Relaxed structures: Fm-3m SrO(100) on F-43m TiPtSn(110)

6 cells of SrO(100) on 3 of TiPtSn(110), with [011] along [1-1-2]; the film is strained by +3.9% and −2.0% in the plane and −0.4% along its normal. The learned potential PET-MAD placed the film on the substrate, for up to three pairs of terminations. DFT then relaxed up to 6 Å on each side of the interface, with the rest of the substrate held and the rest of the film rigid, and the same atoms of each slab alone.

The interface (42 O, 33 Pt, 33 Sn, 42 Sr and 33 Ti atoms), relaxed in r2SCAN+rVV10:
183
Lattice="4.3688 6.1785 0 -8.7377 6.1785 0 0 0 53.76" pbc="T T F"
Sn 0.004 2.91 6.681
Sn -4.365 9.088 6.681
Sn 0.004 9.088 6.681
Pt -2.181 4.555 7.04
Pt 2.187 4.555 7.04
Ti -4.365 6.031 7.037
Ti 0.003 6.031 7.037
Pt -2.181 10.733 7.04
Ti -4.365 12.209 7.037
Ti -2.183 3.078 9.036
Ti -6.552 9.257 9.036
Ti -2.183 9.257 9.036
Pt -0.001 1.533 9.078
Sn -6.553 6.202 9.112
Sn -2.184 6.202 9.112
Sn 2.184 6.202 9.112
Pt -4.37 7.712 9.078
Pt -0.001 7.712 9.078
Sn 0 3.086 11.248
Sn -4.369 9.265 11.248
Sn 0 9.265 11.248
Pt -2.186 4.632 11.255
Pt 2.183 4.632 11.255
Ti -4.368 6.177 11.27
Ti 0.001 6.177 11.27
Pt -2.186 10.81 11.255
Ti -4.368 12.355 11.27
Pt 0 1.545 13.43
Ti -2.184 3.089 13.43
Ti 2.184 3.089 13.43
Sn -6.553 6.178 13.43
Sn -2.184 6.178 13.43
Sn 2.184 6.179 13.43
Pt -4.369 7.723 13.43
Pt 0 7.723 13.43
Ti -2.184 9.268 13.43
Ti 0 0 15.614
Sn -4.369 3.089 15.614
Sn 0 3.089 15.614
Pt -6.553 4.634 15.614
Pt -2.184 4.634 15.614
Pt 2.184 4.634 15.614
Ti -4.369 6.178 15.614
Ti 0 6.178 15.614
Sn -4.369 9.268 15.614
Pt 0 1.545 17.798
Ti -2.184 3.089 17.798
Ti 2.184 3.089 17.798
Sn -6.553 6.178 17.798
Sn -2.184 6.178 17.798
Sn 2.184 6.179 17.798
Pt -4.369 7.723 17.798
Pt 0 7.723 17.798
Ti -2.184 9.268 17.798
Ti 0 0 19.983
Sn -4.369 3.089 19.983
Sn 0 3.089 19.983
Pt -6.553 4.634 19.983
Pt -2.184 4.634 19.983
Pt 2.184 4.634 19.983
Ti -4.369 6.178 19.983
Ti 0 6.178 19.983
Sn -4.369 9.268 19.983
Pt 0 1.545 22.167
Ti -2.184 3.089 22.167
Ti 2.184 3.089 22.167
Sn -6.553 6.178 22.167
Sn -2.184 6.178 22.167
Sn 2.184 6.179 22.167
Pt -4.369 7.723 22.167
Pt 0 7.723 22.167
Ti -2.184 9.268 22.167
Sn -4.38 3.113 24.311
Pt -6.561 4.646 24.337
Pt -2.184 4.628 24.33
Ti -4.366 6.17 24.326
Ti 0.012 6.181 24.347
Sn -4.375 9.291 24.324
Sn 0.011 3.094 24.357
Pt 2.185 4.658 24.386
Ti 4.341 6.186 24.372
Pt -4.371 7.693 26.449
Pt 0 7.76 26.449
Pt -0.024 1.539 26.545
Ti -2.225 3.071 26.51
Sn -6.611 6.22 26.478
Sn -2.115 6.23 26.467
Ti -2.195 9.278 26.535
Sn 2.135 6.214 26.614
Ti -6.505 9.285 26.577
Ti -4.403 6.037 28.404
Sn -0.029 3.305 28.486
Pt -2.241 4.743 28.603
Pt -2.21 10.764 28.573
Pt 2.257 4.666 28.726
Sn 0.045 9.166 28.711
Sn -4.371 9.026 28.791
Ti -4.314 12.309 28.854
Ti -0.145 6.195 29.168
O 0.18 0.496 30.598
O -0.209 6.167 31.054
Sr 2.223 6.721 31.573
Sr -5.703 7.686 31.627
Sr 0.03 3.683 31.696
Sr -2.993 5.532 31.668
Sr -3.649 10.579 31.721
Sr -0.789 8.783 31.77
O -5.458 5.135 31.944
O -2.398 3.002 32.017
O 2.493 4.034 31.97
O -3.254 8.117 32.036
O 0.028 3.566 34.324
Sr 2.568 4.063 34.337
O 2.209 6.636 34.312
O -5.897 7.638 34.342
O -3.631 10.838 34.337
Sr -2.533 3.042 34.356
Sr -5.458 5.112 34.35
O -2.826 5.62 34.358
Sr -0.34 6.136 34.432
Sr -3.28 8.148 34.386
O -0.717 8.635 34.351
Sr 0.366 0.98 34.462
O 0.377 0.977 36.921
O -2.535 3.036 36.921
Sr 0.013 3.551 36.921
O 2.562 4.066 36.921
O -5.448 5.096 36.921
Sr -2.899 5.61 36.921
O -0.351 6.125 36.921
Sr 2.198 6.64 36.921
Sr -5.812 7.67 36.921
O -3.263 8.185 36.921
Sr -0.715 8.7 36.921
Sr -3.628 10.759 36.921
Sr 0.377 0.977 39.486
Sr -2.535 3.036 39.486
O 0.013 3.551 39.486
Sr 2.562 4.066 39.486
Sr -5.448 5.096 39.486
O -2.899 5.61 39.486
Sr -0.351 6.125 39.486
O 2.198 6.64 39.486
O -5.812 7.67 39.486
Sr -3.263 8.185 39.486
O -0.715 8.7 39.486
O -3.628 10.759 39.486
O 0.377 0.977 42.051
O -2.535 3.036 42.051
Sr 0.013 3.551 42.051
O 2.562 4.066 42.051
O -5.448 5.096 42.051
Sr -2.899 5.61 42.051
O -0.351 6.125 42.051
Sr 2.198 6.64 42.051
Sr -5.812 7.67 42.051
O -3.263 8.185 42.051
Sr -0.715 8.7 42.051
Sr -3.628 10.759 42.051
Sr 0.379 0.978 44.616
Sr -2.534 3.038 44.616
O 0.01 3.549 44.618
Sr 2.563 4.068 44.616
Sr -5.447 5.097 44.616
O -2.903 5.608 44.618
Sr -0.35 6.127 44.616
O 2.194 6.638 44.618
O -5.815 7.668 44.618
Sr -3.262 8.187 44.616
O -0.718 8.698 44.618
O -3.631 10.757 44.618
O 0.377 0.968 47.083
O -2.536 3.028 47.083
Sr 0.012 3.551 47.148
O 2.561 4.058 47.083
O -5.449 5.087 47.083
Sr -2.901 5.61 47.148
O -0.352 6.117 47.083
Sr 2.196 6.64 47.148
Sr -5.813 7.67 47.148
O -3.264 8.177 47.083
Sr -0.716 8.699 47.148
Sr -3.629 10.759 47.148

The strained slab of Fm-3m SrO(100) alone (42 O and 42 Sr atoms), relaxed in r2SCAN+rVV10:
84
Lattice="4.3688 6.1785 0 -8.7377 6.1785 0 0 0 28.8" pbc="T T F"
O 0.352 1.027 6.807
O -2.56 3.087 6.807
Sr -0.012 3.606 6.751
O 2.537 4.117 6.807
O -5.473 5.146 6.807
Sr -2.925 5.665 6.751
O -0.376 6.176 6.807
Sr 2.172 6.695 6.751
Sr -5.837 7.725 6.751
O -3.288 8.236 6.807
Sr -0.74 8.755 6.751
Sr -3.653 10.814 6.751
Sr 0.352 1.031 9.28
Sr -2.561 3.091 9.28
O -0.012 3.605 9.254
Sr 2.536 4.121 9.28
Sr -5.473 5.15 9.28
O -2.925 5.664 9.254
Sr -0.376 6.18 9.28
O 2.172 6.694 9.254
O -5.838 7.724 9.254
Sr -3.289 8.24 9.28
O -0.741 8.754 9.254
O -3.653 10.813 9.254
O 0.352 1.031 11.835
O -2.56 3.091 11.835
Sr -0.012 3.606 11.835
O 2.537 4.12 11.835
O -5.473 5.15 11.835
Sr -2.924 5.665 11.835
O -0.376 6.18 11.835
Sr 2.173 6.695 11.835
Sr -5.837 7.725 11.835
O -3.288 8.239 11.835
Sr -0.74 8.754 11.835
Sr -3.652 10.814 11.835
Sr 0.352 1.031 14.4
Sr -2.56 3.091 14.4
O -0.012 3.606 14.4
Sr 2.537 4.12 14.4
Sr -5.473 5.15 14.4
O -2.924 5.665 14.4
Sr -0.376 6.18 14.4
O 2.173 6.695 14.4
O -5.837 7.725 14.4
Sr -3.288 8.239 14.4
O -0.74 8.754 14.4
O -3.652 10.814 14.4
O 0.352 1.031 16.965
O -2.56 3.091 16.965
Sr -0.012 3.606 16.965
O 2.537 4.12 16.965
O -5.473 5.15 16.965
Sr -2.924 5.665 16.965
O -0.376 6.18 16.965
Sr 2.173 6.695 16.965
Sr -5.837 7.725 16.965
O -3.288 8.239 16.965
Sr -0.74 8.754 16.965
Sr -3.652 10.814 16.965
Sr 0.354 1.033 19.53
Sr -2.559 3.093 19.53
O -0.015 3.604 19.532
Sr 2.538 4.122 19.53
Sr -5.471 5.152 19.53
O -2.927 5.663 19.532
Sr -0.374 6.182 19.53
O 2.17 6.693 19.532
O -5.84 7.723 19.532
Sr -3.287 8.241 19.53
O -0.743 8.752 19.532
O -3.655 10.812 19.532
O 0.352 1.023 21.997
O -2.561 3.083 21.997
O 2.536 4.112 21.997
O -5.473 5.142 21.997
O -0.376 6.172 21.997
O -3.289 8.231 21.997
Sr -0.013 3.605 22.062
Sr -2.925 5.665 22.062
Sr 2.172 6.695 22.062
Sr -5.838 7.724 22.062
Sr -0.741 8.754 22.062
Sr -3.653 10.814 22.062
